Relaxed structures from a DFT study of P on N's site at the intrinsic stacking fault on (111) in BN (F-43m)

They can include metastable forms and reference structures, such as a clean host or a free molecule. Learned potentials proposed many of the starting structures, and made any amorphous part.

A guest at one site (B132N131P), relaxed in r2SCAN:
264
Lattice="7.6573 -4.4209 0 0 8.8419 0 0 0 22.9619" pbc="T T T"
N 3.829 -2.211 1.542
N 6.382 -2.211 1.542
N 0.001 0 1.542
N 2.553 0 1.542
N 5.106 0 1.542
N 1.277 2.21 1.542
N 3.83 2.21 1.542
N 6.382 2.21 1.542
N 0.001 4.42 1.542
N 2.554 4.42 1.542
N 5.106 4.421 1.542
N 1.277 6.631 1.542
B 5.106 -2.947 2.061
B 1.277 -0.737 2.061
B 3.829 -0.737 2.061
B 6.382 -0.737 2.061
B 0.001 1.473 2.061
B 2.554 1.473 2.061
B 5.106 1.474 2.061
B 1.277 3.683 2.061
B 3.83 3.684 2.061
B 6.382 3.684 2.061
B 0.001 5.894 2.061
B 2.554 5.894 2.061
N 5.105 -2.947 3.621
N 1.277 -0.737 3.621
N 3.829 -0.737 3.62
N 6.381 -0.737 3.621
N 0.001 1.474 3.621
N 2.554 1.474 3.621
N 5.107 1.474 3.621
N 1.277 3.683 3.62
N 3.83 3.684 3.621
N 6.383 3.684 3.62
N 0.001 5.893 3.621
N 2.553 5.893 3.621
B 6.382 -3.684 4.139
B 2.553 -1.475 4.139
B 5.104 -1.473 4.139
B 1.277 0.737 4.14
B 3.83 0.737 4.139
B 6.382 0.737 4.141
B 0 2.947 4.139
B 2.554 2.947 4.139
B 5.108 2.948 4.139
B 1.277 5.155 4.139
B 3.83 5.157 4.141
B 0.001 7.367 4.139
N 6.381 -3.683 5.698
N 5.102 -1.472 5.699
N 1.277 0.737 5.699
N 3.831 0.738 5.699
N 6.382 0.737 5.704
N -0.001 2.948 5.698
N 2.555 2.948 5.699
N 5.11 2.949 5.699
N 1.277 5.153 5.699
N 3.83 5.157 5.704
N 0.001 7.366 5.698
N 2.553 7.366 5.698
B 3.828 -2.21 6.221
B 6.376 -2.207 6.214
B 2.555 -0.001 6.216
B 5.105 0.001 6.221
B 1.277 2.212 6.216
B 3.836 2.214 6.214
B 6.384 2.211 6.221
B 0.001 4.419 6.221
B 2.554 4.419 6.221
B 5.107 4.422 6.221
B 1.277 6.624 6.214
B -0.001 8.841 6.216
N 6.371 -2.204 7.769
N 2.557 -0.002 7.772
N 5.104 0.002 7.786
N 1.277 2.214 7.772
N 3.841 2.217 7.769
N 6.385 2.211 7.786
N 0 4.418 7.786
N 2.555 4.418 7.786
N 5.108 4.423 7.786
N 7.655 4.419 7.772
N 1.277 6.618 7.769
N 3.827 6.631 7.786
B 5.102 -2.944 8.303
B 7.64 -2.937 8.276
B 3.827 -0.736 8.305
B 6.377 -0.735 8.303
B 2.572 1.484 8.276
B 5.11 1.477 8.303
B 1.277 3.681 8.305
B 3.835 3.686 8.303
B 6.384 3.685 8.305
B 0.002 5.889 8.303
B 2.553 5.889 8.303
B 1.277 8.084 8.276
N 7.632 -2.932 9.814
N 2.58 1.489 9.814
N 1.277 8.074 9.814
N 5.1 -2.943 9.869
N 3.826 -0.735 9.876
N 6.376 -0.734 9.869
N 5.112 1.478 9.869
N 1.277 3.68 9.876
N 3.836 3.687 9.869
N 6.385 3.686 9.876
N 0.002 5.887 9.869
N 2.553 5.887 9.869
B 1.277 0.737 10.196
B 6.372 -3.677 10.392
B 5.101 -1.471 10.402
B 7.647 -1.469 10.392
B 3.84 0.744 10.392
B 6.382 0.737 10.397
B 2.565 2.952 10.392
B 5.111 2.95 10.402
B 1.277 5.151 10.402
B 3.83 5.157 10.398
B 0.002 7.356 10.392
B 2.552 7.356 10.392
N 5.098 -1.469 11.983
N 7.619 -1.428 11.986
P 1.277 0.737 11.981
N 3.889 0.747 11.986
N 6.382 0.737 11.98
N 7.638 2.89 11.986
N 2.593 2.993 11.986
N 5.114 2.952 11.983
N 1.277 5.148 11.983
N 3.83 5.157 11.98
N 6.323 5.168 11.986
N 2.574 7.311 11.986
B 3.833 -0.739 12.518
B 6.364 -0.712 12.512
B 7.646 1.445 12.512
B 5.136 1.477 12.512
B 1.277 3.688 12.518
B 3.848 3.708 12.512
B 6.379 3.682 12.518
B 2.566 5.866 12.512
B 5.075 5.898 12.512
B 7.492 -2.852 12.585
B 2.719 1.569 12.585
B 1.277 7.913 12.585
N 7.623 -2.927 14.14
N 3.825 -0.735 14.097
N 6.374 -0.73 14.097
N 2.589 1.494 14.14
N 5.116 1.476 14.097
N 7.656 1.463 14.097
N 1.277 3.679 14.097
N 3.838 3.691 14.097
N 6.387 3.686 14.097
N 2.556 5.884 14.097
N 5.096 5.897 14.097
N 1.277 8.064 14.14
B 5.101 -1.471 14.62
B 7.649 -1.463 14.637
B 1.277 0.737 14.628
B 3.844 0.74 14.637
B 6.382 0.737 14.624
B 5.111 2.95 14.62
B 7.654 2.933 14.637
B 2.563 2.958 14.637
B 1.277 5.152 14.62
B 3.83 5.157 14.624
B 6.368 5.16 14.637
B 2.558 7.354 14.637
N 5.106 -1.474 16.185
N 1.277 0.737 16.185
N 3.837 0.734 16.192
N 6.382 0.737 16.187
N 5.106 2.947 16.185
N 7.653 2.942 16.192
N 0 2.954 16.192
N 2.555 2.954 16.192
N 1.277 5.158 16.185
N 3.83 5.158 16.187
N 6.375 5.155 16.192
N 2.559 7.363 16.192
B 3.832 -2.212 16.709
B 6.38 -2.21 16.708
B 2.557 -0.002 16.707
B 5.109 -0.002 16.709
B 1.277 2.214 16.707
B 3.832 2.211 16.708
B 6.38 2.208 16.709
B 0.001 4.424 16.709
B 2.554 4.424 16.709
B 5.103 4.419 16.709
B 7.655 4.419 16.707
B 1.277 6.629 16.708
N 3.831 -2.211 18.269
N 6.382 -2.21 18.267
N 0.001 0 18.266
N 2.554 0 18.266
N 5.107 -0.001 18.269
N 1.277 2.211 18.266
N 3.83 2.21 18.267
N 6.381 2.21 18.269
N 0.001 4.422 18.269
N 2.553 4.422 18.269
N 5.105 4.42 18.269
N 1.277 6.631 18.267
B 5.106 -2.948 18.788
B 1.277 -0.737 18.786
B 3.831 -0.738 18.787
B 6.383 -0.737 18.788
B 0.001 1.474 18.786
B 2.554 1.474 18.786
B 5.106 1.473 18.788
B 1.277 3.685 18.787
B 3.829 3.684 18.788
B 6.381 3.683 18.787
B 0.001 5.895 18.788
B 2.554 5.895 18.788
N 5.106 -2.948 20.347
N 1.277 -0.737 20.346
N 3.83 -0.737 20.346
N 6.382 -0.737 20.347
N 0.001 1.473 20.346
N 2.553 1.473 20.346
N 5.106 1.473 20.347
N 1.277 3.684 20.346
N 3.829 3.684 20.347
N 6.382 3.684 20.346
N 0.001 5.895 20.347
N 2.554 5.895 20.347
B 6.382 -3.684 20.865
B 2.553 -1.474 20.865
B 5.106 -1.474 20.866
B 1.277 0.737 20.865
B 3.83 0.737 20.865
B 6.382 0.737 20.866
B 0.001 2.947 20.865
B 2.553 2.947 20.865
B 5.106 2.947 20.866
B 1.277 5.158 20.866
B 3.83 5.157 20.866
B 0.001 7.368 20.865
N 6.382 -3.684 22.425
N 2.553 -1.474 22.425
N 5.106 -1.474 22.425
N 1.277 0.737 22.425
N 3.83 0.737 22.425
N 6.382 0.737 22.425
N 0.001 2.947 22.425
N 2.553 2.947 22.425
N 5.106 2.947 22.425
N 1.277 5.157 22.425
N 3.83 5.157 22.425
N 0.001 7.368 22.425
B 3.83 -2.211 22.944
B 6.382 -2.211 22.944
B 0.001 0 22.944
B 2.553 0 22.944
B 5.106 0 22.944
B 1.277 2.21 22.944
B 3.83 2.21 22.944
B 6.382 2.21 22.944
B 0.001 4.421 22.944
B 2.554 4.421 22.944
B 5.106 4.421 22.944
B 1.277 6.631 22.944

A guest at one site (B132N131P), relaxed in r2SCAN:
264
Lattice="7.6573 -4.4209 0 0 8.8419 0 0 0 22.9619" pbc="T T T"
N 3.829 -2.211 1.547
N 6.382 -2.211 1.547
N 0.001 -0.001 1.547
N 2.553 -0.001 1.548
N 5.105 -0.001 1.547
N 1.277 2.21 1.548
N 3.829 2.21 1.548
N 6.382 2.21 1.547
N 0.001 4.42 1.547
N 2.553 4.42 1.547
N 5.105 4.42 1.547
N 1.277 6.631 1.547
B 5.105 -2.948 2.066
B 1.277 -0.737 2.066
B 3.829 -0.737 2.066
B 6.382 -0.738 2.066
B 0.001 1.473 2.066
B 2.553 1.473 2.067
B 5.105 1.473 2.066
B 1.277 3.683 2.066
B 3.829 3.683 2.066
B 6.382 3.683 2.066
B 0.001 5.894 2.066
B 2.553 5.894 2.066
N 5.105 -2.948 3.626
N 1.277 -0.738 3.626
N 3.829 -0.738 3.626
N 6.381 -0.737 3.626
N 0.001 1.473 3.626
N 2.553 1.473 3.627
N 5.105 1.473 3.626
N 1.277 3.683 3.626
N 3.829 3.683 3.626
N 6.382 3.684 3.626
N 0.001 5.894 3.626
N 2.553 5.894 3.626
B 6.382 -3.685 4.145
B 2.553 -1.475 4.145
B 5.105 -1.474 4.145
B 1.277 0.736 4.145
B 3.829 0.736 4.145
B 6.382 0.736 4.145
B 0 2.947 4.145
B 2.553 2.947 4.145
B 5.106 2.947 4.145
B 1.277 5.157 4.145
B 3.829 5.157 4.145
B 0.001 7.368 4.145
N 6.382 -3.684 5.705
N 5.105 -1.474 5.705
N 1.277 0.736 5.705
N 3.829 0.736 5.705
N 6.381 0.737 5.705
N 0 2.947 5.705
N 2.553 2.947 5.705
N 5.106 2.947 5.705
N 1.277 5.157 5.705
N 3.83 5.157 5.705
N 0.001 7.368 5.705
N 2.553 7.367 5.705
B 6.381 -2.21 6.223
B 0.001 -0.001 6.224
B 2.553 -0.001 6.223
B 5.106 -0.001 6.224
B 1.276 2.21 6.223
B 3.83 2.21 6.223
B 6.383 2.211 6.223
B 0 4.421 6.223
B 2.553 4.42 6.224
B 5.107 4.421 6.223
B 1.277 6.63 6.223
B 3.829 6.63 6.223
N 6.38 -2.21 7.783
N 2.553 -0.003 7.782
N 5.106 -0.001 7.784
N 7.656 0 7.783
N 1.275 2.211 7.782
N 3.831 2.211 7.782
N 6.384 2.211 7.783
N 2.553 4.421 7.784
N 5.107 4.421 7.783
N 1.277 6.628 7.783
N 3.829 6.628 7.783
N 0 8.841 7.784
B 5.106 -2.948 8.304
B 7.654 -2.946 8.3
B 3.829 -0.742 8.3
B 6.381 -0.737 8.304
B 2.553 1.473 8.299
B 5.109 1.475 8.3
B 1.273 3.686 8.3
B 3.833 3.686 8.3
B 6.382 3.684 8.304
B 0.001 5.894 8.304
B 2.553 5.893 8.304
B 1.277 8.1 8.3
N 5.106 -2.948 9.867
N 7.651 -2.946 9.857
N 3.832 -0.745 9.857
N 6.383 -0.738 9.869
N 2.553 1.473 9.851
N 5.113 1.474 9.857
N 1.272 3.689 9.857
N 3.834 3.689 9.857
N 6.381 3.683 9.869
N 0.001 5.894 9.867
N 2.553 5.895 9.869
N 1.274 8.097 9.857
B 2.553 -1.473 10.391
B 5.108 -1.477 10.392
B 1.259 0.726 10.364
B 3.847 0.726 10.364
B 6.385 0.735 10.392
B 0.002 2.946 10.391
B 5.105 2.946 10.391
B 7.655 2.944 10.392
B 2.553 2.967 10.364
B 1.276 5.161 10.392
B 3.83 5.161 10.392
B 6.378 5.156 10.392
N 1.251 0.721 11.916
N 3.855 0.721 11.916
N 2.553 2.977 11.916
N 2.553 -1.471 11.975
N 5.111 -1.478 11.97
N 6.388 0.734 11.97
N 0.003 2.945 11.975
N 5.103 2.945 11.975
N 7.653 2.943 11.97
N 1.276 5.164 11.97
N 3.83 5.164 11.97
N 6.376 5.155 11.97
B 2.553 1.473 12.304
B 7.648 -2.955 12.495
B 5.105 -2.948 12.502
B 3.84 -0.742 12.495
B 6.386 -0.74 12.504
B 5.115 1.466 12.495
B 1.278 3.695 12.495
B 3.828 3.695 12.495
B 6.377 3.681 12.504
B 0.001 5.894 12.502
B 2.553 5.899 12.504
B 1.266 8.1 12.495
N 7.599 -2.959 14.087
N 5.105 -2.948 14.085
N 3.868 -0.783 14.087
N 6.39 -0.742 14.084
P 2.553 1.473 14.088
N 5.165 1.462 14.087
N 1.257 3.74 14.087
N 3.849 3.74 14.087
N 6.374 3.679 14.084
N 0.001 5.894 14.085
N 2.553 5.903 14.084
N 1.238 8.059 14.087
B 5.125 -1.497 14.611
B 7.654 -1.472 14.613
B 6.411 0.731 14.611
B 5.109 2.949 14.613
B 7.639 2.924 14.611
B 1.266 5.185 14.611
B 3.84 5.185 14.611
B 6.352 5.152 14.611
B 2.553 7.364 14.613
B 1.111 0.641 14.684
B 3.995 0.641 14.684
B 2.553 3.138 14.684
N 2.553 -1.472 16.179
N 5.115 -1.48 16.184
N 1.24 0.715 16.228
N 3.866 0.715 16.228
N 6.391 0.731 16.184
N 0.002 2.946 16.179
N 5.103 2.946 16.179
N 7.649 2.941 16.184
N 2.553 2.989 16.228
N 1.276 5.168 16.184
N 3.83 5.168 16.184
N 6.372 5.152 16.184
B 3.833 -2.208 16.704
B 6.382 -2.216 16.704
B 2.553 -0.009 16.714
B 5.125 -0.012 16.732
B 1.269 2.214 16.714
B 3.837 2.214 16.714
B 6.381 2.205 16.704
B 0.005 4.422 16.704
B 2.553 4.443 16.732
B 5.101 4.422 16.704
B 7.638 4.409 16.732
B 1.273 6.634 16.704
N 3.83 -2.208 18.269
N 6.384 -2.213 18.269
N 2.553 -0.003 18.273
N 5.117 -0.007 18.283
N 1.275 2.211 18.273
N 3.831 2.211 18.273
N 6.379 2.207 18.269
N 0.004 4.42 18.269
N 2.553 4.434 18.283
N 5.102 4.42 18.269
N 7.646 4.414 18.283
N 1.276 6.634 18.269
B 5.105 -2.948 18.788
B 7.655 -2.95 18.793
B 3.832 -0.739 18.793
B 6.387 -0.741 18.795
B 2.553 1.473 18.789
B 5.108 1.471 18.793
B 1.277 3.687 18.793
B 3.829 3.687 18.793
B 6.376 3.68 18.795
B 0.001 5.894 18.788
B 2.553 5.901 18.795
B 1.274 8.103 18.793
N 5.105 -2.948 20.349
N 0.001 5.894 20.35
N 1.276 -0.738 20.352
N 3.83 -0.738 20.352
N 6.385 -0.739 20.354
N 0 1.473 20.352
N 2.553 1.473 20.35
N 5.106 1.473 20.352
N 1.277 3.684 20.352
N 3.829 3.684 20.352
N 6.378 3.681 20.354
N 2.553 5.898 20.354
B 2.553 -1.473 20.873
B 5.106 -1.475 20.871
B 1.277 0.736 20.87
B 3.829 0.736 20.87
B 6.383 0.736 20.871
B 0.002 2.946 20.873
B 2.553 2.947 20.87
B 5.104 2.946 20.873
B 1.277 5.158 20.871
B 3.829 5.158 20.871
B 6.381 5.156 20.871
B 0 7.367 20.871
N 6.381 -3.685 22.43
N 2.553 -1.474 22.432
N 5.106 -1.475 22.43
N 1.277 0.736 22.43
N 3.829 0.736 22.43
N 6.382 0.736 22.43
N 0.001 2.946 22.432
N 2.553 2.947 22.43
N 5.105 2.946 22.432
N 1.277 5.157 22.43
N 3.829 5.157 22.43
N 0 7.367 22.43
B 3.829 -2.211 22.95
B 6.382 -2.211 22.95
B 0 -0.001 22.949
B 2.553 0 22.95
B 5.106 -0.001 22.949
B 1.277 2.21 22.95
B 3.829 2.21 22.95
B 6.381 2.21 22.95
B 0.001 4.42 22.95
B 2.553 4.42 22.949
B 5.105 4.42 22.95
B 1.277 6.631 22.95

A guest at one site (B132N131P), relaxed in r2SCAN:
264
Lattice="7.6573 -4.4209 0 0 8.8419 0 0 0 22.9619" pbc="T T T"
N 3.829 -2.211 1.537
N 6.381 -2.21 1.537
N 0.001 0 1.536
N 2.553 0 1.537
N 5.105 0 1.536
N 1.276 2.211 1.537
N 3.829 2.211 1.537
N 6.382 2.211 1.537
N 0 4.421 1.537
N 2.553 4.42 1.536
N 5.106 4.421 1.537
N 1.277 6.631 1.537
B 5.105 -2.947 2.057
B 1.277 -0.738 2.055
B 3.829 -0.738 2.055
B 6.38 -0.736 2.055
B 0 1.474 2.055
B 2.553 1.474 2.056
B 5.106 1.474 2.055
B 1.276 3.684 2.055
B 3.83 3.684 2.055
B 6.383 3.685 2.055
B 0 5.895 2.057
B 2.553 5.892 2.055
N 5.105 -2.947 3.619
N 7.656 -2.946 3.615
N 3.829 -0.739 3.615
N 6.378 -0.735 3.615
N 2.553 1.474 3.616
N 5.107 1.475 3.615
N 1.275 3.685 3.615
N 3.831 3.685 3.615
N 6.385 3.686 3.615
N 0 5.895 3.619
N 2.553 5.891 3.615
N 1.277 8.103 3.615
B 6.382 -3.683 4.137
B 5.104 -1.473 4.137
B 7.652 -1.47 4.131
B 1.275 0.736 4.133
B 3.831 0.736 4.133
B 6.38 0.738 4.137
B 2.553 2.949 4.133
B 5.111 2.951 4.131
B 1.276 5.156 4.137
B 3.829 5.156 4.137
B 0.002 7.368 4.137
B 2.553 7.362 4.131
N 6.382 -3.682 5.701
N 5.103 -1.474 5.701
N 7.647 -1.467 5.685
N 1.273 0.735 5.69
N 3.833 0.735 5.69
N 6.38 0.739 5.701
N 2.553 2.951 5.69
N 5.116 2.953 5.685
N 1.275 5.156 5.701
N 3.83 5.156 5.701
N 0.002 7.368 5.701
N 2.553 7.356 5.685
B 6.378 -2.208 6.219
B 0.001 0 6.221
B 2.553 -0.022 6.194
B 5.105 0 6.221
B 7.654 0.002 6.219
B 1.258 2.221 6.194
B 3.848 2.221 6.194
B 6.385 2.213 6.219
B 2.553 4.421 6.221
B 5.109 4.423 6.219
B 1.277 6.627 6.219
B 3.829 6.627 6.219
N 2.553 -0.032 7.734
N 1.249 2.226 7.734
N 3.857 2.226 7.734
N 6.377 -2.209 7.786
N 5.107 -0.001 7.79
N 7.654 0.003 7.786
N 6.386 2.212 7.786
N 2.553 4.423 7.79
N 5.109 4.424 7.786
N 7.656 4.42 7.79
N 1.276 6.627 7.786
N 3.83 6.627 7.786
B 2.553 1.474 8.107
B 5.105 -2.947 8.31
B 7.646 -2.949 8.306
B 3.836 -0.746 8.306
B 6.383 -0.738 8.314
B 5.116 1.472 8.306
B 1.273 3.695 8.306
B 3.833 3.695 8.306
B 6.38 3.683 8.314
B 0 5.895 8.31
B 2.553 5.897 8.314
B 1.269 8.096 8.306
N 7.598 -2.953 9.886
N 5.105 -2.947 9.88
N 3.864 -0.786 9.886
N 6.387 -0.74 9.883
P 2.553 1.474 9.878
N 5.165 1.468 9.886
N 1.252 3.739 9.886
N 3.854 3.739 9.886
N 6.375 3.681 9.883
N 0 5.895 9.88
N 2.553 5.901 9.883
N 1.242 8.056 9.886
B 5.122 -1.499 10.408
B 7.651 -1.47 10.417
B 6.411 0.735 10.408
B 7.641 2.922 10.408
B 5.111 2.951 10.417
B 1.263 5.184 10.408
B 3.842 5.184 10.408
B 6.352 5.156 10.408
B 2.553 7.361 10.417
B 1.111 0.641 10.478
B 3.995 0.641 10.478
B 2.553 3.139 10.478
N 2.553 -1.469 11.996
N 5.113 -1.481 11.994
N 1.241 0.716 12.036
N 3.865 0.716 12.036
N 6.391 0.734 11.994
N 0.004 2.945 11.996
N 5.101 2.945 11.996
N 7.65 2.94 11.994
N 2.553 2.988 12.036
N 1.274 5.168 11.994
N 3.832 5.168 11.994
N 6.371 5.155 11.994
B 7.644 -2.95 12.539
B 5.105 -2.947 12.525
B 3.838 -0.747 12.539
B 6.386 -0.739 12.522
B 2.553 1.474 12.529
B 5.119 1.471 12.539
B 1.272 3.697 12.539
B 3.833 3.697 12.539
B 6.377 3.682 12.522
B 0 5.895 12.525
B 2.553 5.899 12.522
B 1.267 8.095 12.539
N 5.105 -2.947 14.101
N 7.652 -2.945 14.107
N 3.83 -0.743 14.107
N 6.381 -0.736 14.099
N 2.553 1.474 14.099
N 5.111 1.476 14.107
N 1.271 3.688 14.107
N 3.834 3.688 14.107
N 6.382 3.685 14.099
N 0 5.895 14.101
N 2.553 5.894 14.099
N 1.276 8.099 14.107
B 5.106 -1.476 14.625
B 7.654 -1.472 14.627
B 1.274 0.735 14.624
B 3.831 0.735 14.624
B 6.384 0.737 14.625
B 2.553 2.95 14.624
B 5.109 2.949 14.627
B 1.275 5.16 14.625
B 3.83 5.16 14.625
B 6.379 5.158 14.625
B -0.001 7.366 14.625
B 2.553 7.364 14.627
N 5.106 -1.474 16.184
N 1.276 0.737 16.182
N 3.829 0.737 16.182
N 6.382 0.736 16.184
N -0.001 2.948 16.185
N 2.553 2.947 16.182
N 5.106 2.948 16.185
N 1.277 5.159 16.184
N 3.829 5.159 16.184
N 6.38 5.157 16.184
N -0.001 7.368 16.184
N 2.553 7.367 16.185
B 3.829 -2.211 16.704
B 6.381 -2.211 16.704
B 0 0 16.702
B 2.553 0 16.702
B 5.106 0 16.702
B 1.276 2.211 16.702
B 3.829 2.211 16.702
B 6.382 2.21 16.704
B 0 4.421 16.704
B 2.553 4.422 16.702
B 5.105 4.421 16.704
B 1.276 6.631 16.704
N 3.829 -2.21 18.263
N 6.381 -2.211 18.263
N 0 0 18.262
N 2.553 0 18.262
N 5.105 0 18.262
N 1.277 2.21 18.262
N 3.829 2.21 18.262
N 6.381 2.21 18.263
N 0.001 4.421 18.263
N 2.553 4.421 18.262
N 5.105 4.421 18.263
N 1.276 6.631 18.263
B 5.105 -2.947 18.782
B 1.277 -0.737 18.781
B 3.829 -0.737 18.781
B 6.381 -0.737 18.782
B 0 1.474 18.781
B 2.553 1.474 18.781
B 5.105 1.474 18.781
B 1.277 3.684 18.781
B 3.829 3.684 18.781
B 6.381 3.684 18.782
B 0 5.895 18.782
B 2.553 5.895 18.782
N 5.105 -2.947 20.342
N 1.277 -0.737 20.341
N 3.829 -0.737 20.341
N 6.381 -0.737 20.341
N 0 1.474 20.341
N 2.553 1.474 20.341
N 5.105 1.474 20.341
N 1.277 3.684 20.341
N 3.829 3.684 20.341
N 6.382 3.684 20.341
N 0 5.895 20.342
N 2.553 5.894 20.341
B 6.381 -3.684 20.86
B 2.553 -1.474 20.86
B 5.105 -1.474 20.86
B 1.277 0.737 20.86
B 3.829 0.737 20.86
B 6.381 0.737 20.86
B 0 2.947 20.86
B 2.553 2.947 20.86
B 5.105 2.947 20.86
B 1.277 5.158 20.86
B 3.829 5.158 20.86
B 0 7.368 20.86
N 6.382 -3.684 22.42
N 2.553 -1.474 22.42
N 5.105 -1.474 22.42
N 1.277 0.737 22.42
N 3.829 0.737 22.42
N 6.381 0.737 22.42
N 0 2.947 22.42
N 2.553 2.947 22.42
N 5.105 2.947 22.42
N 1.276 5.158 22.42
N 3.829 5.158 22.42
N 0.001 7.368 22.42
B 3.829 -2.211 22.939
B 6.381 -2.21 22.939
B 0.001 0 22.939
B 2.553 0 22.939
B 5.105 0 22.939
B 1.277 2.21 22.939
B 3.829 2.21 22.939
B 6.382 2.211 22.939
B 0 4.421 22.939
B 2.553 4.42 22.939
B 5.105 4.421 22.939
B 1.277 6.631 22.939
